Relaxed point defects in Hf3ZrN (Cm)

Each is one defect in a periodic cell, named by the atoms that it adds and removes. Nearby atoms may have rearranged, and its site needn't be the most stable one. Unless it was free, the lattice is the bulk crystal's, which may come from another functional.

One interstitial P atom (Hf48N16PZr16), relaxed in r2SCAN with the lattice free:
81
Lattice="-10.401 -6.4313 0.0143 10.4056 -6.4388 0.0038 10.3665 25.7205 11.3244" pbc="T T T"
Hf 5.217 -3.214 0.015
Hf -2.605 -8.073 0.996
Hf 2.583 -8.032 0.958
Hf 2.583 -4.874 0.961
Hf -7.834 -4.845 0.993
Hf -2.65 -4.782 0.953
Hf 7.784 -4.798 0.978
Hf -2.63 -1.632 0.976
Hf 2.591 -1.56 0.968
N 3.948 -6.449 1.84
N 1.223 -6.457 1.852
N -3.998 -3.214 1.857
N -1.294 -3.209 1.853
N 6.433 -3.219 1.87
N 9.135 -3.233 1.876
N 1.21 -0.004 1.869
N 3.934 0.024 1.856
Hf -0.111 -4.877 2.623
Hf 5.196 -4.846 2.691
Hf -5.234 -1.613 2.689
Hf -0.04 -1.619 2.687
Hf 5.214 -1.566 2.686
Hf 10.372 -1.64 2.688
Hf -0.044 1.594 2.704
Hf 5.16 1.62 2.697
Hf 2.621 6.385 3.608
Hf 2.571 0.019 3.662
Hf -2.624 3.215 3.68
Hf 7.745 3.223 3.651
Zr 2.826 -3.107 3.761
Zr -2.607 -0.026 3.893
Zr 7.771 0.003 3.858
Zr 2.58 3.201 3.861
P 1.239 8.145 4.673
Zr 5.089 -0.034 5.642
Hf 5.173 3.2 5.673
Zr 10.105 3.329 5.662
Hf -0.079 6.335 5.728
Zr 5.1 6.403 5.653
Hf 10.382 6.432 5.671
Hf 5.191 9.624 5.678
Zr 10.289 9.62 5.652
Hf 12.948 7.99 6.642
Hf 7.752 8.064 6.643
Hf 2.547 11.289 6.632
Hf 2.55 4.82 6.685
Hf 7.707 4.818 6.721
Hf 2.612 7.974 6.735
Hf -2.679 8.062 6.673
Hf 7.742 11.2 6.652
N 6.377 9.627 7.529
N 3.88 12.842 7.539
N 1.167 12.856 7.52
N 11.571 12.854 7.528
N 6.348 16.063 7.521
N 3.903 6.395 7.588
N -1.355 9.649 7.606
N 9.091 9.626 7.563
Hf 5.162 8.006 8.391
Hf 10.334 8.019 8.381
Hf 5.126 11.233 8.367
Hf 10.334 11.224 8.393
Hf 15.519 11.225 8.386
Hf -0.069 11.255 8.386
Hf 5.115 14.449 8.363
Hf 10.322 14.47 8.382
Hf 7.717 9.633 9.348
Hf 2.512 12.847 9.334
Hf 12.912 12.845 9.367
Hf 7.693 16.066 9.354
Zr 7.741 12.848 9.514
Zr 2.533 16.061 9.523
Zr 12.943 16.066 9.514
Zr 7.719 19.279 9.514
Zr 10.303 16.046 11.31
Hf 15.599 16.067 11.313
Hf -0.007 19.284 11.336
Zr 5.11 19.289 11.31
Hf 10.39 19.261 11.294
Zr 15.511 19.282 11.286
Zr 10.303 22.498 11.293
